Relaxed structures from a DFT study of Cl substituting for Ni at the Σ9 (221)[1-10] symmetric tilt grain boundary in CsCl-type NiAl

They can include metastable forms and reference structures, such as a clean host or a free molecule. Learned potentials proposed many of the starting structures, and made any amorphous part.

A periodic cell (Al84ClNi83), relaxed in r2SCAN with the first 21 atoms held:
168
Lattice="6.075 6.075 0 -6.075 6.075 0 0 0 27.7289" pbc="T T T"
Al -4.05 4.291 0.31
Al 0 4.291 0.31
Al 4.05 4.291 0.31
Ni 0 2.107 1.282
Ni -4.05 6.519 1.345
Ni 0 6.519 1.345
Ni 4.05 6.519 1.345
Ni -2.025 8.182 1.282
Ni 2.025 8.182 1.282
Ni -2.025 4.365 26.165
Ni 2.025 4.366 26.165
Ni 0 10.44 26.165
Ni -4.05 5.968 26.339
Ni 0 5.968 26.339
Ni 4.05 5.968 26.339
Al -2.025 2.268 27.45
Al 2.025 2.268 27.45
Al 0 8.343 27.45
Al 0 0.327 27.491
Al -2.025 6.402 27.491
Al 2.025 6.402 27.491
Al -2.026 5.576 2.271
Al 2.025 5.579 2.271
Al 0.001 11.65 2.271
Al -2.021 2.735 2.732
Al 2.025 2.732 2.736
Ni -4.052 4.197 2.729
Ni 0.002 4.202 2.725
Ni 4.045 4.202 2.725
Al -0.004 8.81 2.734
Ni 0.005 1.573 3.648
Ni -2.031 7.649 3.648
Ni 2.025 7.665 3.646
Al -4.05 6.249 4.001
Al 0.001 6.258 3.987
Al 4.049 6.257 3.987
Ni -2.016 4.803 4.514
Ni 2.025 4.811 4.513
Ni -0.009 10.879 4.516
Al 0.006 3.514 5.011
Al -2.03 9.588 5.012
Al 2.025 9.602 5.024
Ni -2.026 2.169 5.399
Ni 2.024 2.159 5.434
Ni 0.001 8.243 5.403
Al -0.001 0.789 5.934
Al -2.025 6.865 5.934
Al 2.025 6.886 5.93
Ni -4.051 5.534 6.413
Ni 0.01 5.535 6.384
Ni 4.04 5.533 6.383
Al -2.021 4.187 6.885
Al 2.024 4.172 6.886
Al -0.006 10.261 6.89
Ni -0.003 2.822 7.359
Ni -2.024 8.897 7.361
Ni 2.024 8.946 7.384
Al -4.052 7.565 7.808
Al -0.003 7.566 7.784
Al 4.05 7.564 7.779
Ni 2.023 6.178 8.307
Ni 0.005 0.12 8.354
Ni -2.034 6.195 8.352
Al 4.038 4.847 8.766
Al -4.051 4.86 8.835
Al 0.009 4.851 8.766
Ni -1.987 3.521 9.243
Ni 2.022 3.533 9.291
Ni -0.034 9.602 9.261
Al 0.011 2.134 9.728
Al -2.041 8.215 9.728
Al 2.022 8.216 9.69
Ni -4.048 6.919 10.117
Ni 0.071 6.874 10.066
Ni 3.98 6.868 10.059
Al -1.935 5.67 10.797
Al -0.088 11.738 10.808
Al 2.02 5.584 10.867
Ni -0.055 4.097 11.1
Ni 4.096 4.103 11.107
Al -1.902 2.618 11.566
Al 2.017 2.855 11.63
Al -0.14 8.701 11.575
Cl -3.967 3.995 11.959
Ni 0.086 1.683 12.369
Ni -4.071 6.173 12.418
Ni -0.025 6.197 12.44
Ni 4.039 6.217 12.437
Ni -2.136 7.751 12.359
Ni 1.99 7.768 12.373
Al -0.01 3.817 13.595
Al 2.012 5.752 13.646
Al -2.045 9.885 13.597
Al -2.033 5.737 13.681
Al -0.021 11.799 13.667
Al -4.065 7.845 14.186
Al -0.151 7.835 14.193
Al 4.186 7.836 14.201
Al 2.013 9.507 14.222
Ni -1.996 3.962 15.22
Ni 2.014 3.967 15.17
Ni -4.06 5.622 15.246
Ni 0.004 5.629 15.236
Ni 4.025 5.626 15.232
Ni -0.052 10.036 15.214
Al -0.01 0.479 16.178
Al -2.034 6.555 16.184
Al 2.017 6.59 16.163
Ni -4.058 7.944 16.625
Ni -0.004 7.941 16.632
Ni 4.04 7.939 16.636
Al -0.004 3.331 16.652
Al -2.038 9.406 16.653
Al 2.019 9.406 16.893
Ni 2.018 4.486 17.54
Ni -2.009 4.508 17.588
Ni -0.028 10.582 17.584
Al -4.058 5.903 17.916
Al 0.003 5.893 17.901
Al 4.033 5.891 17.901
Ni -0.008 1.264 18.428
Ni -2.031 7.34 18.431
Ni 2.018 7.322 18.436
Al -2.034 2.555 18.937
Al 2.018 2.554 18.924
Al -0.004 8.63 18.935
Ni -0.004 3.908 19.331
Ni -2.033 9.982 19.33
Ni 2.02 10.007 19.375
Al 2.019 5.265 19.846
Al -2.025 5.281 19.863
Al -0.012 11.355 19.861
Ni -4.055 6.616 20.31
Ni 0.001 6.611 20.305
Ni 4.039 6.609 20.305
Al -0.009 1.891 20.803
Al -2.027 7.967 20.804
Al 2.02 7.965 20.809
Ni -2.034 3.246 21.294
Ni 2.019 3.24 21.278
Ni -0.001 9.321 21.292
Al -4.055 4.588 21.744
Al -0.004 4.58 21.727
Al 4.044 4.579 21.727
Ni 2.02 5.937 22.249
Ni -2.027 5.943 22.256
Ni -0.009 12.018 22.255
Al -4.054 7.291 22.677
Al -0.001 7.288 22.677
Al 4.043 7.288 22.677
Ni -0.007 2.531 23.186
Ni -2.025 8.606 23.186
Ni 2.021 8.605 23.193
Al -2.028 3.948 23.662
Al 2.022 3.944 23.655
Al -0.003 10.023 23.661
Ni -4.054 5.302 24.045
Ni -0.002 5.297 24.04
Ni 4.045 5.296 24.039
Al -0.005 0.493 24.756
Al -2.025 6.568 24.756
Al 2.022 6.566 24.754
Ni -4.054 8.036 24.973
Ni -0.002 8.037 24.974
Ni 4.045 8.037 24.974
Al -0.001 3.264 25.524
Al -2.026 9.339 25.524
Al 2.024 9.339 25.526

A periodic cell (Al84ClNi83), relaxed in r2SCAN with the first 21 atoms held:
168
Lattice="6.075 6.075 0 -6.075 6.075 0 0 0 27.7289" pbc="T T T"
Al -4.05 4.291 0.31
Al 0 4.291 0.31
Al 4.05 4.291 0.31
Ni 0 2.107 1.282
Ni -4.05 6.519 1.345
Ni 0 6.519 1.345
Ni 4.05 6.519 1.345
Ni -2.025 8.182 1.282
Ni 2.025 8.182 1.282
Ni -2.025 4.365 26.165
Ni 2.025 4.366 26.165
Ni 0 10.44 26.165
Ni -4.05 5.968 26.339
Ni 0 5.968 26.339
Ni 4.05 5.968 26.339
Al -2.025 2.268 27.45
Al 2.025 2.268 27.45
Al 0 8.343 27.45
Al 0 0.327 27.491
Al -2.025 6.402 27.491
Al 2.025 6.402 27.491
Al -2.025 5.55 2.265
Al 2.025 5.55 2.265
Al 0 11.622 2.265
Al -2.023 2.712 2.745
Al 2.023 2.712 2.744
Ni -4.05 4.181 2.728
Ni -0.002 4.183 2.725
Ni 4.047 4.181 2.727
Al 0 8.787 2.744
Ni 0 1.538 3.641
Ni -2.029 7.622 3.637
Ni 2.028 7.621 3.638
Al -4.049 6.222 3.99
Al 0 6.225 3.987
Al 4.049 6.222 3.99
Ni -2.024 4.761 4.51
Ni 2.022 4.761 4.509
Ni -0.001 10.835 4.512
Al 0 3.469 5.008
Al -2.028 9.546 5.015
Al 2.027 9.546 5.016
Ni -2.023 2.112 5.421
Ni 2.022 2.112 5.423
Ni 0 8.194 5.409
Al 0 0.742 5.931
Al -2.025 6.825 5.925
Al 2.025 6.825 5.925
Ni -4.046 5.488 6.386
Ni -0.001 5.486 6.377
Ni 4.046 5.488 6.385
Al -2.026 4.123 6.879
Al 2.023 4.125 6.879
Al -0.001 10.201 6.883
Ni -0.001 2.759 7.354
Ni -2.033 8.845 7.37
Ni 2.029 8.844 7.371
Al -4.052 7.501 7.82
Al -0.002 7.515 7.789
Al 4.049 7.501 7.82
Ni 0 0.063 8.333
Ni -2.028 6.138 8.322
Ni 2.024 6.139 8.323
Al -0.002 4.774 8.737
Al -4.053 4.791 8.755
Al 4.05 4.792 8.755
Ni -2.032 3.476 9.256
Ni 2.029 3.479 9.256
Ni -0.001 9.559 9.262
Al -0.002 2.043 9.731
Al -2.029 8.12 9.742
Al 2.023 8.118 9.747
Ni -0.005 6.751 10.049
Ni -4.052 6.747 10.137
Ni 4.05 6.748 10.135
Al -2.039 5.512 10.868
Al 2.034 5.517 10.866
Al -0.003 11.598 10.916
Ni -0.001 4.032 11.029
Ni -2.011 10.121 11.054
Ni 2.009 10.121 11.052
Al -0.003 8.757 11.536
Al -2.021 2.703 11.557
Al 2.014 2.704 11.553
Ni -0.001 1.726 12.273
Ni -0.002 6.066 12.321
Ni -2.028 7.771 12.325
Ni 2.016 7.784 12.356
Ni -4.065 6.13 12.488
Ni 4.06 6.134 12.488
Al 3.814 3.864 13.443
Al -3.824 3.875 13.45
Al -0.007 3.795 13.575
Al -1.992 5.785 13.648
Al 1.997 5.766 13.643
Al -0.002 12.003 13.694
Al 0.04 7.541 13.996
Al -4.009 7.887 14.16
Al 3.999 7.892 14.163
Cl -0.112 9.539 14.869
Ni -2.081 3.999 15.172
Ni 2.071 3.993 15.171
Ni -4.059 5.676 15.216
Ni 4.033 5.699 15.217
Ni -0.004 5.588 15.315
Al -2.041 6.623 16.149
Al 2.024 6.651 16.139
Al -0.005 0.612 16.179
Al -0.003 3.383 16.647
Ni -4.064 7.994 16.61
Ni -0.01 8.014 16.588
Ni 4.062 8.004 16.617
Al -2.154 9.464 16.885
Al 2.132 9.471 16.855
Ni 1.948 4.611 17.544
Ni -0.004 10.663 17.537
Ni -1.958 4.593 17.555
Al -4.048 5.957 17.881
Al -0.007 5.99 17.922
Al 4.038 5.963 17.879
Ni -0.002 1.33 18.434
Ni -2.031 7.402 18.398
Ni 2.019 7.404 18.397
Al -2.024 2.623 18.923
Al 2.014 2.629 18.917
Al -0.006 8.698 18.908
Ni -2.027 10.069 19.342
Ni 2.021 10.062 19.339
Ni -0.003 3.968 19.351
Al -2.028 5.335 19.849
Al 2.019 5.338 19.846
Al -0.002 11.406 19.84
Ni -4.064 6.662 20.286
Ni -0.004 6.677 20.3
Ni 4.058 6.659 20.291
Al -0.003 1.941 20.802
Al -2.032 8.02 20.784
Al 2.024 8.018 20.785
Ni -2.024 3.288 21.283
Ni 2.017 3.291 21.279
Ni -0.003 9.369 21.272
Al -4.052 4.629 21.724
Al -0.004 4.633 21.725
Al 4.045 4.629 21.726
Ni -2.029 5.989 22.244
Ni 2.019 5.989 22.244
Ni -0.005 12.058 22.253
Al -4.053 7.332 22.66
Al -0.004 7.336 22.666
Al 4.046 7.331 22.663
Ni -0.004 2.571 23.183
Ni -2.031 8.645 23.175
Ni 2.024 8.645 23.176
Al -2.028 3.983 23.655
Al 2.022 3.983 23.654
Al -0.003 10.053 23.653
Ni -4.054 5.343 24.025
Ni -0.004 5.34 24.032
Ni 4.046 5.342 24.026
Al -0.003 0.515 24.759
Al -2.028 6.592 24.756
Al 2.022 6.592 24.756
Ni -4.054 8.054 24.964
Ni -0.003 8.053 24.968
Ni 4.046 8.053 24.966
Al -0.001 3.29 25.514
Al -2.026 9.368 25.51
Al 2.024 9.368 25.51

A periodic cell (Al84ClNi83), relaxed in r2SCAN with the first 21 atoms held:
168
Lattice="6.075 6.075 0 -6.075 6.075 0 0 0 27.7289" pbc="T T T"
Al -4.05 4.291 0.31
Al 0 4.291 0.31
Al 4.05 4.291 0.31
Ni 0 2.107 1.282
Ni -4.05 6.519 1.345
Ni 0 6.519 1.345
Ni 4.05 6.519 1.345
Ni -2.025 8.182 1.282
Ni 2.025 8.182 1.282
Ni -2.025 4.365 26.165
Ni 2.025 4.366 26.165
Ni 0 10.44 26.165
Ni -4.05 5.968 26.339
Ni 0 5.968 26.339
Ni 4.05 5.968 26.339
Al -2.025 2.268 27.45
Al 2.025 2.268 27.45
Al 0 8.343 27.45
Al 0 0.327 27.491
Al -2.025 6.402 27.491
Al 2.025 6.402 27.491
Al -2.023 5.571 2.268
Al 2.024 5.572 2.269
Al 0.001 11.653 2.264
Al -2.025 2.734 2.735
Al 2.027 2.734 2.734
Ni -4.051 4.202 2.722
Ni 0 4.199 2.728
Ni 4.049 4.202 2.721
Al 0.001 8.809 2.731
Ni 0.002 1.583 3.643
Ni -2.021 7.651 3.639
Ni 2.023 7.651 3.64
Al -4.047 6.256 3.981
Al 0.001 6.251 3.988
Al 4.051 6.257 3.98
Ni -2.023 4.799 4.513
Ni 2.025 4.801 4.514
Ni 0.001 10.876 4.497
Al 0.003 3.511 5.02
Al -2.024 9.587 5.005
Al 2.029 9.588 5.006
Ni -2.026 2.156 5.413
Ni 2.03 2.156 5.414
Ni 0.002 8.233 5.402
Al 0.003 0.796 5.922
Al -2.018 6.868 5.926
Al 2.023 6.869 5.926
Ni -4.041 5.537 6.369
Ni 0.004 5.532 6.392
Ni 4.047 5.538 6.367
Al 0.003 10.261 6.846
Al -2.019 4.174 6.883
Al 2.025 4.174 6.884
Ni 0.003 2.815 7.377
Ni -2.021 8.9 7.35
Ni 2.027 8.902 7.351
Al -4.041 7.559 7.804
Al 0.004 7.565 7.806
Al 4.049 7.559 7.804
Ni 0.004 0.129 8.309
Ni -2.009 6.201 8.325
Ni 2.019 6.201 8.326
Al -4.032 4.857 8.736
Al 4.041 4.858 8.733
Al 0.005 4.849 8.762
Ni 0.005 9.659 9.178
Ni -2.012 3.53 9.267
Ni 2.025 3.53 9.267
Al 0.006 2.098 9.743
Al -2.024 8.197 9.718
Al 2.035 8.2 9.716
Ni -4.033 6.822 10.11
Ni 0.008 6.833 10.132
Ni 4.043 6.823 10.111
Al -2.009 5.576 10.849
Al 0.005 11.679 10.843
Al 2.022 5.573 10.858
Ni -4.017 4.129 11.041
Ni 0.009 4.074 11.046
Ni 4.034 4.13 11.031
Al 0.005 8.958 11.398
Al -2.019 2.77 11.597
Al 2.04 2.764 11.595
Ni 1.988 7.802 12.234
Ni 0.009 1.724 12.291
Ni -1.957 7.804 12.257
Ni 0.004 6.067 12.439
Ni -4.046 6.201 12.438
Ni 4.057 6.202 12.443
Al -2.055 9.909 13.508
Al 2.068 9.895 13.53
Al 0.011 3.799 13.562
Al -2.037 5.762 13.599
Al 2.047 5.785 13.619
Al 0.005 11.836 13.603
Al 0.056 7.972 13.694
Al -4.048 7.877 14.165
Al 4.072 7.876 14.167
Ni -4.131 5.616 15.147
Ni 0.031 10.018 15.146
Ni -2.016 4.012 15.172
Ni 2.035 3.995 15.169
Ni 0.031 5.634 15.162
Ni 4.139 5.597 15.161
Cl -0.243 7.889 15.904
Al -0.004 0.546 16.151
Al -2.19 6.379 16.215
Al 2.162 6.409 16.198
Al -0.009 3.349 16.618
Ni -4.019 7.947 16.615
Ni 3.997 7.952 16.601
Al 2.119 9.537 16.735
Al -2.162 9.569 16.751
Ni -1.947 4.519 17.63
Ni 1.916 4.527 17.62
Ni -0.012 10.673 17.558
Al -4.093 5.928 17.971
Al -0.009 5.9 17.997
Al 4.068 5.937 17.96
Ni -0.01 1.274 18.419
Ni 2.044 7.3 18.436
Ni -2.079 7.275 18.479
Al -2.036 2.547 18.938
Al 2.018 2.548 18.94
Al -0.008 8.634 18.875
Ni -2.013 9.966 19.28
Ni 2 9.968 19.289
Ni -0.007 3.872 19.377
Al -2.042 5.256 19.9
Al 2.025 5.264 19.889
Al -0.009 11.343 19.866
Ni -4.06 6.607 20.347
Ni -0.01 6.646 20.304
Ni 4.043 6.608 20.334
Al -0.008 1.879 20.819
Al -2.034 7.974 20.814
Al 2.019 7.969 20.803
Ni -2.023 3.231 21.304
Ni 2.007 3.237 21.302
Ni -0.003 9.311 21.278
Al -4.057 4.564 21.73
Al -0.008 4.589 21.74
Al 4.044 4.566 21.726
Ni -0.003 12.008 22.244
Ni -2.034 5.944 22.27
Ni 2.017 5.943 22.265
Al -4.06 7.285 22.698
Al -0.007 7.294 22.678
Al 4.049 7.28 22.693
Ni -0.005 2.533 23.201
Ni -2.039 8.604 23.197
Ni 2.028 8.6 23.193
Al -2.029 3.946 23.666
Al 2.019 3.947 23.666
Al -0.004 10.012 23.654
Ni -4.06 5.284 24.043
Ni -0.006 5.303 24.045
Ni 4.051 5.283 24.04
Al -0.004 0.487 24.757
Al -2.034 6.567 24.76
Al 2.027 6.565 24.759
Ni -4.058 8.038 24.983
Ni -0.004 8.031 24.975
Ni 4.048 8.037 24.98
Al -0.002 3.263 25.531
Al -2.026 9.337 25.53
Al 2.022 9.335 25.53

A periodic cell (Al84ClNi83), relaxed in r2SCAN with the first 21 atoms held:
168
Lattice="6.075 6.075 0 -6.075 6.075 0 0 0 27.7289" pbc="T T T"
Al -4.05 4.291 0.31
Al 0 4.291 0.31
Al 4.05 4.291 0.31
Ni 0 2.107 1.282
Ni -4.05 6.519 1.345
Ni 0 6.519 1.345
Ni 4.05 6.519 1.345
Ni -2.025 8.182 1.282
Ni 2.025 8.182 1.282
Ni -2.025 4.365 26.165
Ni 2.025 4.366 26.165
Ni 0 10.44 26.165
Ni -4.05 5.968 26.339
Ni 0 5.968 26.339
Ni 4.05 5.968 26.339
Al -2.025 2.268 27.45
Al 2.025 2.268 27.45
Al 0 8.343 27.45
Al 0 0.327 27.491
Al -2.025 6.402 27.491
Al 2.025 6.402 27.491
Al -2.026 5.577 2.277
Al 2.025 5.572 2.276
Al -0.001 11.648 2.274
Al -2.027 2.73 2.739
Al 2.025 2.731 2.74
Ni -4.051 4.197 2.731
Ni -0.004 4.199 2.729
Ni 4.049 4.196 2.735
Al -0.001 8.802 2.74
Ni -0.002 1.58 3.645
Ni 2.026 7.648 3.65
Ni -2.029 7.654 3.656
Al -0.002 6.249 3.996
Al 4.051 6.249 3.998
Al -4.053 6.25 3.996
Ni -2.03 4.801 4.526
Ni 2.027 4.803 4.527
Ni -0.002 10.864 4.516
Al 0 3.515 5.019
Al -2.027 9.583 5.034
Al 2.023 9.578 5.024
Ni -2.022 2.155 5.417
Ni 2.021 2.155 5.423
Ni -0.004 8.225 5.415
Al -0.002 0.784 5.928
Al -2.03 6.862 5.944
Al 2.024 6.864 5.939
Ni -4.057 5.513 6.39
Ni -0.004 5.529 6.402
Ni 4.05 5.525 6.407
Al -2.029 4.168 6.903
Al 2.024 4.172 6.907
Al -0.005 10.232 6.896
Ni -0.001 2.816 7.353
Ni -2.03 8.885 7.398
Ni 2.016 8.886 7.379
Al -4.052 7.548 7.806
Al -0.007 7.558 7.824
Al 4.045 7.565 7.809
Ni -0.011 0.107 8.314
Ni 2.014 6.212 8.347
Ni -2.021 6.191 8.35
Al -4.067 4.829 8.762
Al 0.004 4.837 8.768
Al 4.068 4.84 8.77
Ni -2.022 3.535 9.303
Ni 2.032 3.512 9.299
Ni -0.013 9.594 9.306
Al 0.001 2.101 9.71
Al -2.039 8.174 9.782
Al 2.034 8.205 9.772
Ni -4.11 6.826 10.097
Ni -0.011 6.893 10.136
Ni 4.09 6.888 10.119
Al 2.223 5.53 10.697
Al -2.164 5.564 10.778
Al -0.017 11.661 10.869
Ni -0.033 3.983 11.072
Ni -4.083 4.103 11.094
Ni 4.05 4.068 11.112
Al 2.031 2.71 11.617
Al -2.029 2.797 11.648
Al -0.006 8.988 11.699
Cl 0.33 5.803 12.14
Ni -0.01 1.683 12.302
Ni -4.008 6.184 12.448
Ni 4.009 6.191 12.437
Ni -1.999 7.791 12.354
Ni 2.051 7.858 12.384
Al -2.038 9.903 13.605
Al 2.008 9.912 13.621
Al -0.004 11.838 13.628
Al -2.03 5.794 13.693
Al 2.095 5.81 13.749
Al -0.012 3.567 13.819
Al -3.984 7.836 14.188
Al 3.98 7.831 14.194
Al -0.036 7.897 14.228
Ni -2.014 3.968 15.138
Ni 2.002 3.96 15.143
Ni -0.01 10.093 15.19
Ni -4.052 5.639 15.254
Ni -0.006 5.608 15.322
Ni 4.051 5.629 15.283
Al 0 0.526 16.158
Al -2.026 6.599 16.179
Al 2.008 6.61 16.192
Ni -4.05 7.966 16.618
Ni -0.008 7.981 16.645
Ni 4.043 7.969 16.617
Al -2.036 9.437 16.635
Al 2.025 9.443 16.631
Al -0.004 3.348 16.723
Ni -2.03 4.524 17.533
Ni 2.022 4.524 17.533
Ni -0.005 10.591 17.548
Al -4.058 5.919 17.895
Al -0.006 5.923 17.922
Al 4.048 5.92 17.896
Ni -0.007 1.295 18.412
Ni -2.031 7.376 18.421
Ni 2.019 7.382 18.424
Al -2.027 2.587 18.919
Al 2.018 2.586 18.917
Al -0.007 8.66 18.937
Ni -0.002 3.938 19.338
Ni -2.033 10.012 19.318
Ni 2.022 10.013 19.314
Al -2.031 5.296 19.835
Al 2.021 5.298 19.835
Al -0.005 11.373 19.839
Ni -4.053 6.633 20.289
Ni -0.004 6.632 20.305
Ni 4.044 6.634 20.291
Al -0.004 1.908 20.793
Al -2.03 7.987 20.796
Al 2.021 7.989 20.798
Ni -2.027 3.263 21.281
Ni 2.019 3.262 21.28
Ni -0.005 9.341 21.287
Al -4.052 4.6 21.716
Al -0.004 4.599 21.724
Al 4.044 4.601 21.716
Ni -2.028 5.955 22.243
Ni 2.02 5.956 22.242
Ni -0.004 12.029 22.243
Al -4.053 7.303 22.665
Al -0.003 7.306 22.671
Al 4.046 7.304 22.665
Ni -0.002 2.542 23.18
Ni -2.03 8.622 23.18
Ni 2.023 8.623 23.182
Al -2.027 3.96 23.654
Al 2.022 3.96 23.654
Al -0.003 10.036 23.656
Ni -4.052 5.314 24.03
Ni -0.003 5.314 24.034
Ni 4.045 5.316 24.031
Al -0.002 0.501 24.753
Al -2.027 6.576 24.753
Al 2.022 6.577 24.753
Ni -4.053 8.042 24.967
Ni -0.003 8.043 24.969
Ni 4.047 8.042 24.967
Al -0.001 3.274 25.517
Al -2.027 9.351 25.517
Al 2.024 9.351 25.517

A periodic cell (Al84ClNi83), relaxed in r2SCAN with the first 21 atoms held:
168
Lattice="6.075 6.075 0 -6.075 6.075 0 0 0 27.7289" pbc="T T T"
Al -4.05 4.291 0.31
Al 0 4.291 0.31
Al 4.05 4.291 0.31
Ni 0 2.107 1.282
Ni -4.05 6.519 1.345
Ni 0 6.519 1.345
Ni 4.05 6.519 1.345
Ni -2.025 8.182 1.282
Ni 2.025 8.182 1.282
Ni -2.025 4.365 26.165
Ni 2.025 4.366 26.165
Ni 0 10.44 26.165
Ni -4.05 5.968 26.339
Ni 0 5.968 26.339
Ni 4.05 5.968 26.339
Al -2.025 2.268 27.45
Al 2.025 2.268 27.45
Al 0 8.343 27.45
Al 0 0.327 27.491
Al -2.025 6.402 27.491
Al 2.025 6.402 27.491
Al -2.024 5.575 2.266
Al 2.025 5.574 2.269
Al -0.001 11.65 2.266
Al -2.027 2.736 2.731
Al 2.024 2.738 2.731
Ni -4.052 4.202 2.722
Ni -0.003 4.202 2.724
Ni 4.049 4.202 2.723
Al 0.001 8.811 2.731
Ni -0.004 1.583 3.638
Ni -2.023 7.658 3.638
Ni 2.024 7.655 3.64
Al -4.05 6.262 3.972
Al 0 6.257 3.984
Al 4.049 6.256 3.985
Ni -2.027 4.804 4.506
Ni 2.023 4.802 4.513
Ni -0.001 10.88 4.506
Al -0.002 3.516 5.011
Al -2.025 9.592 5.011
Al 2.024 9.59 5.009
Ni -2.029 2.164 5.406
Ni 2.024 2.163 5.402
Ni 0.001 8.239 5.405
Al -0.005 0.801 5.917
Al -2.022 6.877 5.917
Al 2.024 6.872 5.923
Ni -4.05 5.549 6.351
Ni 0 5.537 6.381
Ni 4.048 5.537 6.383
Al -2.027 4.184 6.872
Al 2.023 4.178 6.88
Al -0.002 10.259 6.872
Ni -0.007 2.827 7.36
Ni -2.023 8.903 7.36
Ni 2.023 8.902 7.359
Al -4.052 7.575 7.788
Al 0.003 7.571 7.796
Al 4.043 7.571 7.797
Ni -0.012 0.144 8.306
Ni -2.017 6.219 8.306
Ni 2.023 6.197 8.319
Al -4.052 4.881 8.694
Al -0.003 4.85 8.747
Al 4.048 4.852 8.75
Ni -2.032 3.551 9.25
Ni 0.003 9.626 9.249
Ni 2.023 3.542 9.266
Al -0.002 2.132 9.738
Al -2.027 8.206 9.737
Al 2.022 8.184 9.729
Ni -0.002 6.832 10.088
Ni 4.047 6.835 10.092
Ni -4.052 6.853 10.079
Al -2.026 5.602 10.828
Al -0.004 11.677 10.828
Ni -4.052 4.145 10.938
Al 2.023 5.587 10.85
Ni -0.006 4.128 11.057
Ni 4.055 4.126 11.059
Al -2.017 2.787 11.565
Al 2.022 2.798 11.605
Al -0.013 8.857 11.562
Ni -0.001 1.744 12.264
Ni -2.031 7.819 12.266
Ni 2.023 7.835 12.3
Ni -4.052 6.208 12.404
Ni 0.033 6.223 12.401
Ni 4.012 6.221 12.404
Al 2.021 9.987 13.242
Al 0.034 3.839 13.544
Al -2.063 9.914 13.544
Al -1.967 5.81 13.557
Al 2.022 5.785 13.62
Al -0.062 11.887 13.559
Al 0.011 7.892 14.13
Al 4.034 7.891 14.131
Al -4.054 7.823 14.191
Ni -1.88 3.996 15.145
Ni -0.152 10.069 15.145
Ni 2.022 3.995 15.151
Ni -0.016 5.687 15.176
Ni 4.062 5.686 15.176
Cl -4.052 4.548 15.411
Al 0.009 0.54 16.132
Al -2.035 6.616 16.133
Al 2.024 6.558 16.149
Al 0.012 3.355 16.646
Ni -4.05 7.955 16.616
Ni 0 7.959 16.614
Ni 4.05 7.959 16.614
Al -2.039 9.43 16.646
Al 2.025 9.183 17.14
Ni -1.986 4.504 17.611
Ni 2.025 4.493 17.56
Ni -0.038 10.579 17.611
Al -0.004 5.887 17.886
Al 4.053 5.887 17.886
Al -4.051 5.938 18.009
Ni 0.005 1.242 18.406
Ni -2.031 7.316 18.406
Ni 2.025 7.195 18.475
Al -2.016 2.529 18.945
Al 2.024 2.543 18.937
Al -0.01 8.603 18.945
Ni 0.005 3.892 19.337
Ni -2.029 9.966 19.335
Ni 2.025 10.023 19.392
Al 2.024 5.223 19.881
Al -2.014 5.274 19.881
Al -0.013 11.35 19.881
Ni 0.009 6.591 20.311
Ni 4.039 6.592 20.311
Ni -4.051 6.616 20.364
Al -0.009 1.879 20.806
Al -2.019 7.954 20.807
Al 2.023 7.953 20.815
Ni -2.033 3.234 21.289
Ni 2.023 3.215 21.292
Ni 0.004 9.309 21.288
Al -0.002 4.564 21.738
Al 4.047 4.564 21.737
Al -4.052 4.575 21.761
Ni -2.021 5.936 22.268
Ni 2.022 5.926 22.265
Ni -0.012 12.012 22.268
Al -4.052 7.281 22.703
Al 0.002 7.281 22.68
Al 4.043 7.281 22.68
Ni -0.004 2.52 23.196
Ni -2.025 8.595 23.196
Ni 2.023 8.595 23.199
Al -2.026 3.938 23.663
Al 2.023 3.937 23.663
Al -0.003 10.013 23.663
Ni -0.003 5.29 24.043
Ni 4.048 5.29 24.043
Ni -4.052 5.285 24.057
Al -0.003 0.488 24.761
Al -2.025 6.563 24.761
Al 2.023 6.561 24.758
Ni -4.053 8.036 24.985
Ni -0.002 8.033 24.977
Ni 4.047 8.032 24.977
Al -0.002 3.26 25.529
Al -2.025 9.336 25.529
Al 2.024 9.329 25.533
